Relaxed structures from a DFT study of atomic H adsorbed on Ir(111) precovered with 3.9 CH per nm²

They can include metastable forms and reference structures, such as a clean host or a free molecule. Learned potentials proposed many of the starting structures, and made any amorphous part.

A slab (C4H5Ir96), relaxed in rev-vdW-DF2 with the first 64 atoms held:
105
Lattice="10.9144 0 0 -5.4572 9.4522 0 0 0 27.5" pbc="T T F"
Ir 1.364 0.788 6
Ir 4.093 0.788 6
Ir 6.822 0.788 6
Ir 9.55 0.788 6
Ir 0 3.151 6
Ir 2.729 3.151 6
Ir 5.457 3.151 6
Ir 8.186 3.151 6
Ir -1.364 5.514 6
Ir 1.364 5.514 6
Ir 4.093 5.514 6
Ir 6.822 5.514 6
Ir -2.729 7.877 6
Ir 0 7.877 6
Ir 2.729 7.877 6
Ir 5.457 7.877 6
Ir 0 0 8.228
Ir 2.729 0 8.228
Ir 5.457 0 8.228
Ir 8.186 0 8.228
Ir -1.364 2.363 8.228
Ir 1.364 2.363 8.228
Ir 4.093 2.363 8.228
Ir 6.822 2.363 8.228
Ir -2.729 4.726 8.228
Ir 0 4.726 8.228
Ir 2.729 4.726 8.228
Ir 5.457 4.726 8.228
Ir -4.093 7.089 8.228
Ir -1.364 7.089 8.228
Ir 1.364 7.089 8.228
Ir 4.093 7.089 8.228
Ir 0 1.575 10.456
Ir 2.729 1.575 10.456
Ir 5.457 1.575 10.456
Ir 8.186 1.575 10.456
Ir -1.364 3.938 10.456
Ir 1.364 3.938 10.456
Ir 4.093 3.938 10.456
Ir 6.822 3.938 10.456
Ir -2.729 6.301 10.456
Ir 0 6.301 10.456
Ir 2.729 6.301 10.456
Ir 5.457 6.301 10.456
Ir -4.093 8.665 10.456
Ir -1.364 8.665 10.456
Ir 1.364 8.665 10.456
Ir 4.093 8.665 10.456
Ir 1.364 0.788 12.684
Ir 4.093 0.788 12.684
Ir 6.822 0.788 12.684
Ir 9.55 0.788 12.684
Ir 0 3.151 12.684
Ir 2.729 3.151 12.684
Ir 5.457 3.151 12.684
Ir 8.186 3.151 12.684
Ir -1.364 5.514 12.684
Ir 1.364 5.514 12.684
Ir 4.093 5.514 12.684
Ir 6.822 5.514 12.684
Ir -2.729 7.877 12.684
Ir 0 7.877 12.684
Ir 2.729 7.877 12.684
Ir 5.457 7.877 12.684
Ir 2.731 0.007 14.894
Ir 1.381 2.355 14.903
Ir 4.095 2.361 14.9
Ir 6.839 2.354 14.898
Ir 9.545 2.358 14.892
Ir 0.003 4.734 14.887
Ir 2.727 4.732 14.898
Ir 5.458 4.734 14.888
Ir 8.184 4.726 14.89
Ir -1.348 7.08 14.896
Ir 1.369 7.089 14.903
Ir 4.1 7.081 14.904
Ir 6.816 7.083 14.892
Ir 0.004 9.449 14.899
Ir 2.728 9.451 14.896
Ir 5.453 9.45 14.893
Ir -0.014 6.281 17.047
Ir 2.74 1.57 17.056
Ir 8.197 1.574 17.052
Ir 5.475 6.291 17.053
Ir 4.094 8.652 17.149
Ir 0.01 1.62 17.17
Ir 5.471 1.612 17.17
Ir -1.312 3.906 17.171
Ir 1.334 3.908 17.163
Ir 4.141 3.914 17.175
Ir 6.788 3.907 17.165
Ir -2.72 6.342 17.166
Ir 2.749 6.32 17.222
Ir -4.038 8.633 17.173
Ir -1.397 8.635 17.165
Ir 1.399 8.654 17.226
C 0.026 0.001 18.376
C 5.422 0.018 18.402
C -2.72 4.717 18.369
C 2.738 4.669 18.402
H 2.027 7.455 18.416
H 5.382 0.027 19.499
H 2.724 4.63 19.499
H -2.721 4.717 19.467
H -5.44 9.45 19.474

A slab (C4H5Ir96), relaxed in rev-vdW-DF2 with the first 64 atoms held:
105
Lattice="10.9144 0 0 -5.4572 9.4522 0 0 0 27.5" pbc="T T F"
Ir 1.364 0.788 6
Ir 4.093 0.788 6
Ir 6.822 0.788 6
Ir 9.55 0.788 6
Ir 0 3.151 6
Ir 2.729 3.151 6
Ir 5.457 3.151 6
Ir 8.186 3.151 6
Ir -1.364 5.514 6
Ir 1.364 5.514 6
Ir 4.093 5.514 6
Ir 6.822 5.514 6
Ir -2.729 7.877 6
Ir 0 7.877 6
Ir 2.729 7.877 6
Ir 5.457 7.877 6
Ir 0 0 8.228
Ir 2.729 0 8.228
Ir 5.457 0 8.228
Ir 8.186 0 8.228
Ir -1.364 2.363 8.228
Ir 1.364 2.363 8.228
Ir 4.093 2.363 8.228
Ir 6.822 2.363 8.228
Ir -2.729 4.726 8.228
Ir 0 4.726 8.228
Ir 2.729 4.726 8.228
Ir 5.457 4.726 8.228
Ir -4.093 7.089 8.228
Ir -1.364 7.089 8.228
Ir 1.364 7.089 8.228
Ir 4.093 7.089 8.228
Ir 0 1.575 10.456
Ir 2.729 1.575 10.456
Ir 5.457 1.575 10.456
Ir 8.186 1.575 10.456
Ir -1.364 3.938 10.456
Ir 1.364 3.938 10.456
Ir 4.093 3.938 10.456
Ir 6.822 3.938 10.456
Ir -2.729 6.301 10.456
Ir 0 6.301 10.456
Ir 2.729 6.301 10.456
Ir 5.457 6.301 10.456
Ir -4.093 8.665 10.456
Ir -1.364 8.665 10.456
Ir 1.364 8.665 10.456
Ir 4.093 8.665 10.456
Ir 1.364 0.788 12.684
Ir 4.093 0.788 12.684
Ir 6.822 0.788 12.684
Ir 9.55 0.788 12.684
Ir 0 3.151 12.684
Ir 2.729 3.151 12.684
Ir 5.457 3.151 12.684
Ir 8.186 3.151 12.684
Ir -1.364 5.514 12.684
Ir 1.364 5.514 12.684
Ir 4.093 5.514 12.684
Ir 6.822 5.514 12.684
Ir -2.729 7.877 12.684
Ir 0 7.877 12.684
Ir 2.729 7.877 12.684
Ir 5.457 7.877 12.684
Ir 0.004 0.009 14.889
Ir 2.728 0.004 14.878
Ir -1.361 2.366 14.873
Ir 1.361 2.36 14.898
Ir 4.107 2.355 14.919
Ir 6.823 2.37 14.887
Ir 0.029 4.709 14.937
Ir 2.729 4.731 14.898
Ir 5.454 4.725 14.878
Ir 8.186 4.721 14.89
Ir -4.074 7.078 14.919
Ir -1.359 7.092 14.89
Ir 1.363 7.085 14.873
Ir 4.087 7.081 14.889
Ir -0.006 9.448 14.887
Ir 2.747 9.441 14.923
Ir 5.505 1.547 17.07
Ir 0.006 1.561 17.143
Ir 1.413 3.91 17.146
Ir 6.838 3.93 17.148
Ir -2.679 6.273 17.07
Ir 2.744 6.303 17.143
Ir 4.146 8.634 17.071
Ir -1.349 8.655 17.148
Ir 2.731 1.608 17.171
Ir 8.145 1.555 17.17
Ir 4.066 3.92 17.171
Ir -1.375 3.98 17.169
Ir -0.041 6.29 17.17
Ir 5.455 6.345 17.173
Ir -4.131 8.645 17.174
Ir 1.361 8.71 17.17
C 9.55 2.358 18.372
C 5.469 4.723 18.377
C 1.369 7.092 18.373
C -2.722 9.443 18.377
H 1.419 3.907 18.748
H -1.347 2.355 19.471
H 5.478 4.716 19.476
H 1.38 7.077 19.471
H -2.711 9.439 19.476

A slab (C4H5Ir96), relaxed in rev-vdW-DF2 with the first 64 atoms held:
105
Lattice="10.9144 0 0 -5.4572 9.4522 0 0 0 27.5" pbc="T T F"
Ir 1.364 0.788 6
Ir 4.093 0.788 6
Ir 6.822 0.788 6
Ir 9.55 0.788 6
Ir 0 3.151 6
Ir 2.729 3.151 6
Ir 5.457 3.151 6
Ir 8.186 3.151 6
Ir -1.364 5.514 6
Ir 1.364 5.514 6
Ir 4.093 5.514 6
Ir 6.822 5.514 6
Ir -2.729 7.877 6
Ir 0 7.877 6
Ir 2.729 7.877 6
Ir 5.457 7.877 6
Ir 0 0 8.228
Ir 2.729 0 8.228
Ir 5.457 0 8.228
Ir 8.186 0 8.228
Ir -1.364 2.363 8.228
Ir 1.364 2.363 8.228
Ir 4.093 2.363 8.228
Ir 6.822 2.363 8.228
Ir -2.729 4.726 8.228
Ir 0 4.726 8.228
Ir 2.729 4.726 8.228
Ir 5.457 4.726 8.228
Ir -4.093 7.089 8.228
Ir -1.364 7.089 8.228
Ir 1.364 7.089 8.228
Ir 4.093 7.089 8.228
Ir 0 1.575 10.456
Ir 2.729 1.575 10.456
Ir 5.457 1.575 10.456
Ir 8.186 1.575 10.456
Ir -1.364 3.938 10.456
Ir 1.364 3.938 10.456
Ir 4.093 3.938 10.456
Ir 6.822 3.938 10.456
Ir -2.729 6.301 10.456
Ir 0 6.301 10.456
Ir 2.729 6.301 10.456
Ir 5.457 6.301 10.456
Ir -4.093 8.665 10.456
Ir -1.364 8.665 10.456
Ir 1.364 8.665 10.456
Ir 4.093 8.665 10.456
Ir 1.364 0.788 12.684
Ir 4.093 0.788 12.684
Ir 6.822 0.788 12.684
Ir 9.55 0.788 12.684
Ir 0 3.151 12.684
Ir 2.729 3.151 12.684
Ir 5.457 3.151 12.684
Ir 8.186 3.151 12.684
Ir -1.364 5.514 12.684
Ir 1.364 5.514 12.684
Ir 4.093 5.514 12.684
Ir 6.822 5.514 12.684
Ir -2.729 7.877 12.684
Ir 0 7.877 12.684
Ir 2.729 7.877 12.684
Ir 5.457 7.877 12.684
Ir 2.731 0.007 14.894
Ir 1.381 2.355 14.903
Ir 4.095 2.361 14.9
Ir 6.839 2.354 14.898
Ir 9.545 2.358 14.892
Ir 0.003 4.734 14.887
Ir 2.727 4.732 14.898
Ir 5.458 4.734 14.888
Ir 8.184 4.726 14.89
Ir -1.348 7.08 14.896
Ir 1.369 7.089 14.903
Ir 4.1 7.081 14.904
Ir 6.816 7.083 14.892
Ir 0.004 9.449 14.899
Ir 5.453 9.45 14.893
Ir 2.728 9.451 14.896
Ir -0.015 6.28 17.047
Ir 2.74 1.569 17.057
Ir 8.196 1.574 17.052
Ir 5.474 6.291 17.053
Ir 4.093 8.652 17.149
Ir 0.01 1.619 17.17
Ir 5.471 1.611 17.17
Ir -1.313 3.906 17.172
Ir 1.334 3.908 17.163
Ir 4.141 3.914 17.175
Ir 6.786 3.906 17.165
Ir -2.721 6.342 17.166
Ir 2.749 6.32 17.223
Ir -4.038 8.633 17.173
Ir -1.398 8.635 17.165
Ir 1.399 8.653 17.227
C 0.025 0 18.376
C 5.421 0.017 18.402
C -2.721 4.716 18.369
C 2.737 4.669 18.402
H 2.013 7.46 18.417
H 5.38 0.026 19.499
H 2.722 4.628 19.499
H -2.723 4.716 19.467
H -5.441 9.448 19.474

A slab (C4H5Ir96), relaxed in rev-vdW-DF2 with the first 64 atoms held:
105
Lattice="10.9144 0 0 -5.4572 9.4522 0 0 0 27.5" pbc="T T F"
Ir 1.364 0.788 6
Ir 4.093 0.788 6
Ir 6.822 0.788 6
Ir 9.55 0.788 6
Ir 0 3.151 6
Ir 2.729 3.151 6
Ir 5.457 3.151 6
Ir 8.186 3.151 6
Ir -1.364 5.514 6
Ir 1.364 5.514 6
Ir 4.093 5.514 6
Ir 6.822 5.514 6
Ir -2.729 7.877 6
Ir 0 7.877 6
Ir 2.729 7.877 6
Ir 5.457 7.877 6
Ir 0 0 8.228
Ir 2.729 0 8.228
Ir 5.457 0 8.228
Ir 8.186 0 8.228
Ir -1.364 2.363 8.228
Ir 1.364 2.363 8.228
Ir 4.093 2.363 8.228
Ir 6.822 2.363 8.228
Ir -2.729 4.726 8.228
Ir 0 4.726 8.228
Ir 2.729 4.726 8.228
Ir 5.457 4.726 8.228
Ir -4.093 7.089 8.228
Ir -1.364 7.089 8.228
Ir 1.364 7.089 8.228
Ir 4.093 7.089 8.228
Ir 0 1.575 10.456
Ir 2.729 1.575 10.456
Ir 5.457 1.575 10.456
Ir 8.186 1.575 10.456
Ir -1.364 3.938 10.456
Ir 1.364 3.938 10.456
Ir 4.093 3.938 10.456
Ir 6.822 3.938 10.456
Ir -2.729 6.301 10.456
Ir 0 6.301 10.456
Ir 2.729 6.301 10.456
Ir 5.457 6.301 10.456
Ir -4.093 8.665 10.456
Ir -1.364 8.665 10.456
Ir 1.364 8.665 10.456
Ir 4.093 8.665 10.456
Ir 1.364 0.788 12.684
Ir 4.093 0.788 12.684
Ir 6.822 0.788 12.684
Ir 9.55 0.788 12.684
Ir 0 3.151 12.684
Ir 2.729 3.151 12.684
Ir 5.457 3.151 12.684
Ir 8.186 3.151 12.684
Ir -1.364 5.514 12.684
Ir 1.364 5.514 12.684
Ir 4.093 5.514 12.684
Ir 6.822 5.514 12.684
Ir -2.729 7.877 12.684
Ir 0 7.877 12.684
Ir 2.729 7.877 12.684
Ir 5.457 7.877 12.684
Ir -0.002 0.006 14.889
Ir 2.733 0 14.876
Ir 1.358 2.36 14.888
Ir 4.113 2.35 14.921
Ir 6.822 2.37 14.885
Ir 9.547 2.36 14.878
Ir 0.017 4.72 14.921
Ir 2.732 4.738 14.891
Ir 5.457 4.728 14.874
Ir 8.182 4.724 14.886
Ir -4.077 7.08 14.92
Ir -1.361 7.103 14.882
Ir 1.365 7.097 14.886
Ir 4.084 7.09 14.881
Ir 0.007 9.447 14.903
Ir 2.733 9.443 14.934
Ir 5.499 1.569 17.066
Ir 1.416 3.912 17.071
Ir 6.836 3.942 17.148
Ir -2.676 6.279 17.069
Ir 2.744 6.297 17.142
Ir 4.148 8.634 17.073
Ir 0.013 1.57 17.152
Ir 2.723 1.621 17.171
Ir 8.161 1.585 17.157
Ir 4.056 3.924 17.17
Ir -1.366 3.992 17.176
Ir -0.038 6.286 17.158
Ir 5.453 6.351 17.172
Ir -4.134 8.651 17.172
Ir -1.361 8.658 17.152
Ir 1.368 8.706 17.307
C 2.729 0.004 18.378
C -1.351 2.373 18.379
C 5.462 4.73 18.375
C 1.367 6.981 18.411
H 1.33 9.28 18.794
H -1.346 2.365 19.477
H 5.471 4.726 19.474
H 1.371 6.893 19.503
H -2.721 9.451 19.476

A slab (C4H5Ir96), relaxed in rev-vdW-DF2 with the first 64 atoms held:
105
Lattice="10.9144 0 0 -5.4572 9.4522 0 0 0 27.5" pbc="T T F"
Ir 1.364 0.788 6
Ir 4.093 0.788 6
Ir 6.822 0.788 6
Ir 9.55 0.788 6
Ir 0 3.151 6
Ir 2.729 3.151 6
Ir 5.457 3.151 6
Ir 8.186 3.151 6
Ir -1.364 5.514 6
Ir 1.364 5.514 6
Ir 4.093 5.514 6
Ir 6.822 5.514 6
Ir -2.729 7.877 6
Ir 0 7.877 6
Ir 2.729 7.877 6
Ir 5.457 7.877 6
Ir 0 0 8.228
Ir 2.729 0 8.228
Ir 5.457 0 8.228
Ir 8.186 0 8.228
Ir -1.364 2.363 8.228
Ir 1.364 2.363 8.228
Ir 4.093 2.363 8.228
Ir 6.822 2.363 8.228
Ir -2.729 4.726 8.228
Ir 0 4.726 8.228
Ir 2.729 4.726 8.228
Ir 5.457 4.726 8.228
Ir -4.093 7.089 8.228
Ir -1.364 7.089 8.228
Ir 1.364 7.089 8.228
Ir 4.093 7.089 8.228
Ir 0 1.575 10.456
Ir 2.729 1.575 10.456
Ir 5.457 1.575 10.456
Ir 8.186 1.575 10.456
Ir -1.364 3.938 10.456
Ir 1.364 3.938 10.456
Ir 4.093 3.938 10.456
Ir 6.822 3.938 10.456
Ir -2.729 6.301 10.456
Ir 0 6.301 10.456
Ir 2.729 6.301 10.456
Ir 5.457 6.301 10.456
Ir -4.093 8.665 10.456
Ir -1.364 8.665 10.456
Ir 1.364 8.665 10.456
Ir 4.093 8.665 10.456
Ir 1.364 0.788 12.684
Ir 4.093 0.788 12.684
Ir 6.822 0.788 12.684
Ir 9.55 0.788 12.684
Ir 0 3.151 12.684
Ir 2.729 3.151 12.684
Ir 5.457 3.151 12.684
Ir 8.186 3.151 12.684
Ir -1.364 5.514 12.684
Ir 1.364 5.514 12.684
Ir 4.093 5.514 12.684
Ir 6.822 5.514 12.684
Ir -2.729 7.877 12.684
Ir 0 7.877 12.684
Ir 2.729 7.877 12.684
Ir 5.457 7.877 12.684
Ir -0.001 0.002 14.875
Ir 2.735 0.007 14.887
Ir 1.361 2.354 14.911
Ir 4.091 2.361 14.885
Ir 6.824 2.366 14.899
Ir 9.547 2.354 14.89
Ir 0.019 4.714 14.899
Ir 2.718 4.72 14.899
Ir 5.463 4.714 14.891
Ir 8.19 4.716 14.899
Ir -1.358 7.092 14.883
Ir 1.369 7.093 14.884
Ir 4.1 7.09 14.893
Ir 6.817 7.093 14.916
Ir -0.003 9.446 14.902
Ir 2.749 9.449 14.904
Ir 1.367 3.925 17.056
Ir 6.828 3.936 17.084
Ir -2.681 6.309 17.115
Ir 5.431 6.261 17.099
Ir -1.388 8.637 17.063
Ir 4.106 8.626 17.145
Ir 5.505 1.541 17.17
Ir 2.735 1.556 17.15
Ir 8.134 1.558 17.162
Ir -1.348 3.975 17.166
Ir 4.089 3.968 17.171
Ir -0.035 6.272 17.162
Ir 2.783 6.274 17.166
Ir -4.03 8.648 17.17
Ir 1.376 8.7 17.162
Ir 0.03 1.579 17.254
H 6.829 5.522 18.137
C 4.113 2.358 18.381
C 9.475 2.408 18.408
C 1.371 7.075 18.361
C 5.485 9.349 18.412
H 4.103 2.359 19.479
H 9.424 2.414 19.504
H 1.373 7.066 19.459
H 5.454 9.295 19.508
